Relaxed surfaces of BiRu2O7 (I212121)

Miller indices refer to the conventional cell with roughly a = 7.2 Å, b = 7.3 Å, c = 10.2 Å. A slab's termination, or an adsorbate's site, needn't be the most stable one. Unless it was free, the lattice is the bulk crystal's, which may come from another functional.

A (110) slab (8 Bi, 56 O and 16 Ru atoms, net moment 4 μB), relaxed in r2SCAN with the first 26 atoms held:
80
Lattice="10.1811 0 0 0 10.1871 0 0 0 24.6785" pbc="T T F"
Bi 5.091 2.284 10.806
Bi 0 7.377 10.806
Ru 0 2.598 11.116
Ru 2.545 5.049 11.111
Ru 5.091 7.691 11.116
Ru 7.636 10.143 11.111
O 1.295 3.812 11.72
O 6.386 8.905 11.72
O 0.542 1.288 12.339
O 4.068 1.288 12.339
O 6.877 1.288 12.339
O 8.886 3.215 12.323
O 1.787 6.382 12.339
O 5.633 6.382 12.339
O 9.159 6.382 12.339
O 3.795 8.309 12.323
O 3.795 4.455 12.355
O 8.886 9.549 12.355
O 6.386 3.859 12.959
O 1.295 8.952 12.959
Ru 7.636 2.621 13.568
Ru 5.091 5.073 13.562
Ru 2.545 7.715 13.568
Ru 0 10.166 13.562
Bi 5.091 0.293 13.872
Bi 0 5.387 13.872
O 4.64 0.309 7.082
O 2.797 1.947 7.14
O 9.622 5.279 7.088
O 8.931 8.273 7.366
O 7.049 6.159 7.464
O 6.364 8.796 7.989
O 1.298 3.755 8.096
Ru 7.657 7.552 8.402
Ru 10.165 4.934 8.633
Ru 5.089 10.014 8.62
Bi 9.846 10.107 8.605
Ru 2.464 2.441 8.724
Bi 5.208 5.357 8.679
O 8.941 6.384 9.332
O 3.875 1.203 9.386
O 0.969 8.875 9.519
O 6.129 3.79 9.583
O 6.325 0.708 9.736
O 9.389 3.769 9.75
O 4.286 8.814 9.669
O 1.194 1.654 9.757
O 3.355 3.664 9.834
O 1.224 5.828 9.755
O 6.274 6.867 9.794
O 8.403 8.898 9.812
O 8.917 1.199 10.313
O 3.826 6.283 10.33
O 8.93 1.339 14.337
O 3.83 6.445 14.346
O 6.326 1.875 14.857
O 1.065 3.771 14.909
O 8.332 3.849 14.936
O 6.246 5.799 14.947
O 1.221 6.977 14.873
O 6.136 8.85 14.898
O 3.242 8.954 14.913
O 1.204 0.627 14.959
O 4.281 3.965 14.98
O 9.325 9.064 14.99
O 4.109 1.158 15.729
O 9.146 6.271 15.678
Bi 0.077 2.296 15.897
Bi 5.083 7.474 15.948
Ru 5.087 2.783 15.987
Ru 10.137 7.866 15.977
Ru 7.542 5.129 16.328
Ru 2.596 10.125 16.43
O 6.335 3.701 16.922
O 1.125 8.823 16.932
O 1.925 1.309 17.305
O 6.957 6.513 17.264
O 3.693 9.331 17.509
O 8.7 4.61 17.905
O 9.155 3.417 18.017

A (110) slab (8 Bi, 56 O and 16 Ru atoms, net moment 3.3 μB), relaxed in r2SCAN with the first 45 atoms held:
80
Lattice="10.1811 0 0 0 10.1871 0 0 0 24.6785" pbc="T T F"
O 9.155 3.417 5.412
O 8.7 4.61 5.524
O 3.693 9.331 5.919
O 1.925 1.309 6.124
O 6.957 6.513 6.164
O 6.335 3.701 6.507
O 1.125 8.823 6.496
Ru 2.596 10.125 6.999
Ru 7.542 5.129 7.101
Ru 5.087 2.783 7.442
Bi 0.077 2.296 7.531
Bi 5.083 7.474 7.48
Ru 10.137 7.866 7.451
O 4.109 1.158 7.699
O 9.146 6.271 7.751
O 4.281 3.965 8.449
O 9.325 9.064 8.438
O 1.204 0.627 8.47
O 1.065 3.771 8.52
O 8.332 3.849 8.492
O 6.246 5.799 8.482
O 6.136 8.85 8.531
O 3.242 8.954 8.516
O 6.326 1.875 8.572
O 1.221 6.977 8.555
O 8.93 1.339 9.092
O 3.83 6.445 9.083
Bi 5.091 0.293 9.556
Bi 0 5.387 9.556
Ru 7.636 2.621 9.861
Ru 5.091 5.073 9.866
Ru 2.545 7.715 9.861
Ru 0 10.166 9.866
O 6.386 3.859 10.47
O 1.295 8.952 10.47
O 0.542 1.288 11.089
O 4.068 1.288 11.089
O 6.877 1.288 11.089
O 8.886 3.215 11.105
O 3.795 4.455 11.073
O 1.787 6.382 11.089
O 5.633 6.382 11.089
O 9.159 6.382 11.089
O 3.795 8.309 11.105
O 8.886 9.549 11.073
O 6.3 8.935 11.834
O 1.216 3.835 11.885
Ru 10.125 2.518 12.341
Ru 2.526 5.082 12.326
Ru 5.056 7.607 12.31
Ru 7.616 10.159 12.304
Bi 5.163 2.556 12.497
Bi 10.18 7.621 12.519
O 8.901 1.197 13.104
O 3.817 6.285 13.093
O 6.327 0.826 13.622
O 3.377 3.742 13.585
O 1.19 5.952 13.608
O 8.41 8.944 13.604
O 1.193 1.634 13.685
O 9.316 3.767 13.698
O 6.241 6.843 13.656
O 4.247 8.848 13.731
O 3.924 1.329 13.922
O 6.128 3.833 14.01
O 8.948 6.481 14.021
O 0.96 8.92 14.026
Ru 2.485 2.483 14.64
Ru 10.147 5.009 14.679
Ru 5.076 10.097 14.679
Bi 5.212 5.401 14.877
Bi 9.812 10.122 14.92
Ru 7.645 7.594 14.986
O 1.293 3.814 15.181
O 6.348 8.869 15.329
O 7.058 6.222 15.98
O 8.895 8.33 16.061
O 4.643 0.404 16.223
O 2.854 2.011 16.213
O 9.675 5.353 16.251

A (110) slab with H added as an adsorbate (8 Bi, 1 H, 56 O and 16 Ru atoms, net moment 3.8 μB), relaxed in r2SCAN with the first 45 atoms held:
81
Lattice="10.1811 0 0 0 10.1871 0 0 0 24.6785" pbc="T T F"
O 4.64 0.309 5.832
O 9.622 5.279 5.838
O 2.797 1.947 5.89
O 8.931 8.273 6.116
O 7.049 6.159 6.214
O 6.364 8.796 6.739
O 1.298 3.755 6.846
Ru 7.657 7.552 7.152
Ru 10.165 4.934 7.383
Bi 5.208 5.357 7.429
Ru 5.089 10.014 7.37
Bi 9.846 10.107 7.355
Ru 2.464 2.441 7.474
O 3.875 1.203 8.136
O 8.941 6.384 8.082
O 6.129 3.79 8.333
O 0.969 8.875 8.269
O 4.286 8.814 8.419
O 6.325 0.708 8.486
O 1.194 1.654 8.507
O 9.389 3.769 8.5
O 1.224 5.828 8.505
O 6.274 6.867 8.544
O 3.355 3.664 8.584
O 8.403 8.898 8.562
O 8.917 1.199 9.063
O 3.826 6.283 9.08
Bi 5.091 2.284 9.556
Bi 0 7.377 9.556
Ru 0 2.598 9.866
Ru 2.545 5.049 9.861
Ru 5.091 7.691 9.866
Ru 7.636 10.143 9.861
O 1.295 3.812 10.47
O 6.386 8.905 10.47
O 0.542 1.288 11.089
O 4.068 1.288 11.089
O 6.877 1.288 11.089
O 8.886 3.215 11.073
O 3.795 4.455 11.105
O 1.787 6.382 11.089
O 5.633 6.382 11.089
O 9.159 6.382 11.089
O 3.795 8.309 11.073
O 8.886 9.549 11.105
O 1.153 8.835 11.7
O 6.279 3.785 11.787
Ru 0.002 0.023 12.275
Ru 7.618 2.599 12.333
Ru 5.055 5.124 12.289
Ru 2.517 7.686 12.303
Bi 5.028 0.061 12.437
Bi 10.086 5.06 12.563
O 8.944 1.34 13.082
O 3.842 6.446 13.094
O 6.315 1.735 13.555
O 1.2 6.812 13.558
O 3.24 8.917 13.618
O 1.22 0.581 13.68
O 8.297 3.843 13.655
O 4.242 3.943 13.735
O 6.207 5.795 13.739
O 9.313 9.004 13.711
O 1.005 3.683 13.878
H 7.055 8.345 13.913
O 6.186 8.689 14.169
O 4.086 1.081 14.333
O 9.101 6.211 14.357
Ru 5.082 2.694 14.614
Ru 10.174 7.777 14.621
Bi 0.099 2.13 14.793
Bi 4.992 7.168 14.962
Ru 7.569 5.075 15.072
Ru 2.661 10.062 15.12
O 6.309 3.58 15.584
O 1.2 8.702 15.562
O 1.96 1.228 16.032
O 6.85 6.378 16.088
O 3.764 9.304 16.224
O 8.696 4.557 16.638
O 9.155 3.363 16.772

A (110) slab with CO added as an adsorbate (8 Bi, 1 C, 57 O and 16 Ru atoms, net moment 3.2 μB), relaxed in r2SCAN with the first 45 atoms held:
82
Lattice="10.1811 0 0 0 10.1871 0 0 0 24.6785" pbc="T T F"
O 9.155 3.417 5.412
O 8.7 4.61 5.524
O 3.693 9.331 5.919
O 1.925 1.309 6.124
O 6.957 6.513 6.164
O 6.335 3.701 6.507
O 1.125 8.823 6.496
Ru 2.596 10.125 6.999
Ru 7.542 5.129 7.101
Ru 5.087 2.783 7.442
Bi 0.077 2.296 7.531
Bi 5.083 7.474 7.48
Ru 10.137 7.866 7.451
O 4.109 1.158 7.699
O 9.146 6.271 7.751
O 4.281 3.965 8.449
O 9.325 9.064 8.438
O 1.204 0.627 8.47
O 1.065 3.771 8.52
O 8.332 3.849 8.492
O 6.246 5.799 8.482
O 6.136 8.85 8.531
O 3.242 8.954 8.516
O 6.326 1.875 8.572
O 1.221 6.977 8.555
O 8.93 1.339 9.092
O 3.83 6.445 9.083
Bi 5.091 0.293 9.556
Bi 0 5.387 9.556
Ru 7.636 2.621 9.861
Ru 5.091 5.073 9.866
Ru 2.545 7.715 9.861
Ru 0 10.166 9.866
O 6.386 3.859 10.47
O 1.295 8.952 10.47
O 0.542 1.288 11.089
O 4.068 1.288 11.089
O 6.877 1.288 11.089
O 8.886 3.215 11.105
O 3.795 4.455 11.073
O 1.787 6.382 11.089
O 5.633 6.382 11.089
O 9.159 6.382 11.089
O 3.795 8.309 11.105
O 8.886 9.549 11.073
O 1.168 3.853 11.845
O 6.292 8.944 11.821
Ru 10.101 2.494 12.309
Ru 2.537 5.069 12.326
Ru 5.048 7.611 12.295
Ru 7.623 10.158 12.28
Bi 5.164 2.586 12.481
Bi 10.121 7.536 12.472
O 8.852 1.219 13.057
O 3.817 6.333 13.086
O 3.337 3.816 13.579
O 8.403 8.882 13.596
O 6.381 0.841 13.677
O 1.379 1.678 13.681
O 1.261 5.897 13.678
O 6.228 6.864 13.696
O 9.396 3.58 13.838
O 4.339 8.869 13.814
O 6.128 3.897 13.95
O 8.98 6.31 13.981
O 3.996 1.471 14.074
O 0.58 9.913 14.511
C 1.265 0.774 14.612
Ru 0.057 4.896 14.692
Ru 5.132 10.129 14.75
Bi 5.156 5.388 14.895
Ru 7.683 7.399 14.925
Ru 2.874 2.711 15.015
O 1.345 3.679 15.41
O 6.619 9.061 15.449
Bi 8.64 10.172 15.357
O 1.926 1.046 15.685
O 6.983 6.149 16.013
O 8.943 8.2 16.059
O 3.918 3.229 16.231
O 4.758 0.427 16.312
O 9.777 5.314 16.264

A (110) slab (8 Bi, 56 O and 16 Ru atoms, net moment 4.1 μB), relaxed in r2SCAN with the first 45 atoms held:
80
Lattice="10.1811 0 0 0 10.1871 0 0 0 24.6785" pbc="T T F"
O 4.64 0.309 5.832
O 9.622 5.279 5.838
O 2.797 1.947 5.89
O 8.931 8.273 6.116
O 7.049 6.159 6.214
O 6.364 8.796 6.739
O 1.298 3.755 6.846
Ru 7.657 7.552 7.152
Ru 10.165 4.934 7.383
Bi 5.208 5.357 7.429
Ru 5.089 10.014 7.37
Bi 9.846 10.107 7.355
Ru 2.464 2.441 7.474
O 3.875 1.203 8.136
O 8.941 6.384 8.082
O 6.129 3.79 8.333
O 0.969 8.875 8.269
O 4.286 8.814 8.419
O 6.325 0.708 8.486
O 1.194 1.654 8.507
O 9.389 3.769 8.5
O 1.224 5.828 8.505
O 6.274 6.867 8.544
O 3.355 3.664 8.584
O 8.403 8.898 8.562
O 8.917 1.199 9.063
O 3.826 6.283 9.08
Bi 5.091 2.284 9.556
Bi 0 7.377 9.556
Ru 0 2.598 9.866
Ru 2.545 5.049 9.861
Ru 5.091 7.691 9.866
Ru 7.636 10.143 9.861
O 1.295 3.812 10.47
O 6.386 8.905 10.47
O 0.542 1.288 11.089
O 4.068 1.288 11.089
O 6.877 1.288 11.089
O 8.886 3.215 11.073
O 3.795 4.455 11.105
O 1.787 6.382 11.089
O 5.633 6.382 11.089
O 9.159 6.382 11.089
O 3.795 8.309 11.073
O 8.886 9.549 11.105
O 1.153 8.846 11.699
O 6.276 3.79 11.788
Ru 10.176 0.027 12.273
Ru 7.609 2.6 12.33
Ru 5.055 5.132 12.294
Ru 2.507 7.691 12.296
Bi 5.032 0.003 12.547
Bi 10.076 5.062 12.564
O 8.937 1.345 13.078
O 3.828 6.457 13.086
O 1.188 6.829 13.546
O 6.308 1.739 13.564
O 8.307 3.844 13.645
O 3.207 8.956 13.601
O 1.199 0.603 13.687
O 4.238 3.941 13.721
O 6.217 5.791 13.711
O 9.319 9.017 13.703
O 6.1 8.774 13.826
O 1.005 3.689 13.861
O 9.119 6.196 14.341
O 4.081 1.089 14.373
Ru 5.076 2.707 14.616
Ru 10.149 7.783 14.603
Bi 0.068 2.152 14.78
Bi 5.072 7.359 14.826
Ru 7.544 5.104 15.053
Ru 2.619 10.074 15.134
O 6.308 3.622 15.573
O 1.172 8.709 15.561
O 1.921 1.236 16.046
O 6.935 6.462 16.031
O 3.718 9.306 16.23
O 8.678 4.572 16.626
O 9.08 3.362 16.773

A (110) slab with CH3 added as an adsorbate (8 Bi, 1 C, 3 H, 56 O and 16 Ru atoms, net moment 5.7 μB), relaxed in r2SCAN with the first 45 atoms held:
84
Lattice="10.1811 0 0 0 10.1871 0 0 0 24.6785" pbc="T T F"
O 4.64 0.309 5.832
O 9.622 5.279 5.838
O 2.797 1.947 5.89
O 8.931 8.273 6.116
O 7.049 6.159 6.214
O 6.364 8.796 6.739
O 1.298 3.755 6.846
Ru 7.657 7.552 7.152
Ru 10.165 4.934 7.383
Bi 5.208 5.357 7.429
Ru 5.089 10.014 7.37
Bi 9.846 10.107 7.355
Ru 2.464 2.441 7.474
O 3.875 1.203 8.136
O 8.941 6.384 8.082
O 6.129 3.79 8.333
O 0.969 8.875 8.269
O 4.286 8.814 8.419
O 6.325 0.708 8.486
O 1.194 1.654 8.507
O 9.389 3.769 8.5
O 1.224 5.828 8.505
O 6.274 6.867 8.544
O 3.355 3.664 8.584
O 8.403 8.898 8.562
O 8.917 1.199 9.063
O 3.826 6.283 9.08
Bi 5.091 2.284 9.556
Bi 0 7.377 9.556
Ru 0 2.598 9.866
Ru 2.545 5.049 9.861
Ru 5.091 7.691 9.866
Ru 7.636 10.143 9.861
O 1.295 3.812 10.47
O 6.386 8.905 10.47
O 0.542 1.288 11.089
O 4.068 1.288 11.089
O 6.877 1.288 11.089
O 8.886 3.215 11.073
O 3.795 4.455 11.105
O 1.787 6.382 11.089
O 5.633 6.382 11.089
O 9.159 6.382 11.089
O 3.795 8.309 11.073
O 8.886 9.549 11.105
O 1.141 8.849 11.685
O 6.271 3.796 11.801
Ru 10.174 0.032 12.275
Ru 7.601 2.608 12.328
Ru 5.047 5.143 12.302
Ru 2.503 7.702 12.286
Bi 5.08 0.008 12.53
Bi 10.11 5.066 12.538
O 8.942 1.366 13.083
O 3.813 6.455 13.074
O 1.185 6.839 13.536
O 6.317 1.755 13.575
O 8.322 3.869 13.621
O 3.205 8.937 13.612
O 1.204 0.602 13.696
O 4.216 3.937 13.717
O 9.31 9.037 13.708
O 6.188 5.791 13.763
O 1.004 3.708 13.903
O 6.068 8.781 13.92
O 9.105 6.204 14.332
O 4.074 1.096 14.352
Ru 5.064 2.712 14.609
Ru 10.147 7.794 14.596
Bi 0.085 2.147 14.795
Bi 4.941 7.397 14.835
Ru 7.546 5.066 14.968
Ru 2.626 10.088 15.124
O 6.297 3.658 15.552
O 1.172 8.699 15.566
O 1.937 1.239 16.064
O 6.842 6.548 16.096
H 8.2 8.105 16.239
O 3.735 9.314 16.224
O 8.624 4.473 16.432
O 8.793 3.212 16.669
C 7.68 7.364 16.872
H 8.419 6.769 17.412
H 7.075 7.926 17.588

A (110) slab (8 Bi, 56 O and 16 Ru atoms, net moment 6.8 μB), relaxed in r2SCAN with the first 45 atoms held:
80
Lattice="10.1811 0 0 0 10.1871 0 0 0 24.6785" pbc="T T F"
O 4.64 0.309 5.832
O 9.622 5.279 5.838
O 2.797 1.947 5.89
O 8.931 8.273 6.116
O 7.049 6.159 6.214
O 6.364 8.796 6.739
O 1.298 3.755 6.846
Ru 7.657 7.552 7.152
Ru 10.165 4.934 7.383
Bi 5.208 5.357 7.429
Ru 5.089 10.014 7.37
Bi 9.846 10.107 7.355
Ru 2.464 2.441 7.474
O 3.875 1.203 8.136
O 8.941 6.384 8.082
O 6.129 3.79 8.333
O 0.969 8.875 8.269
O 4.286 8.814 8.419
O 6.325 0.708 8.486
O 1.194 1.654 8.507
O 9.389 3.769 8.5
O 1.224 5.828 8.505
O 6.274 6.867 8.544
O 3.355 3.664 8.584
O 8.403 8.898 8.562
O 8.917 1.199 9.063
O 3.826 6.283 9.08
Bi 5.091 2.284 9.556
Bi 0 7.377 9.556
Ru 0 2.598 9.866
Ru 2.545 5.049 9.861
Ru 5.091 7.691 9.866
Ru 7.636 10.143 9.861
O 1.295 3.812 10.47
O 6.386 8.905 10.47
O 0.542 1.288 11.089
O 4.068 1.288 11.089
O 6.877 1.288 11.089
O 8.886 3.215 11.073
O 3.795 4.455 11.105
O 1.787 6.382 11.089
O 5.633 6.382 11.089
O 9.159 6.382 11.089
O 3.795 8.309 11.073
O 8.886 9.549 11.105
O 1.166 8.866 11.723
O 6.268 3.792 11.784
Ru 10.173 0.029 12.274
Ru 7.605 2.602 12.321
Ru 5.054 5.137 12.301
Ru 2.509 7.69 12.3
Bi 5.051 10.175 12.547
Bi 10.077 5.056 12.557
O 8.941 1.356 13.086
O 3.834 6.465 13.095
O 1.194 6.825 13.546
O 6.307 1.74 13.55
O 8.297 3.855 13.614
O 3.183 8.977 13.61
O 1.16 0.628 13.721
O 4.229 3.943 13.728
O 6.215 5.776 13.725
O 9.32 8.999 13.698
O 1.011 3.651 13.809
O 6.085 8.767 13.883
O 4.102 1.076 14.376
O 9.14 6.178 14.363
Ru 5.073 2.703 14.605
Ru 10.158 7.776 14.605
Bi 0.06 2.157 14.785
Bi 5.088 7.326 14.869
Ru 7.559 5.073 15.052
Ru 2.638 10.061 15.145
O 6.325 3.575 15.574
O 1.173 8.708 15.568
O 1.943 1.249 16.017
O 6.935 6.41 16.055
O 3.716 9.306 16.263
O 8.81 4.373 16.44
O 8.364 3.919 17.532
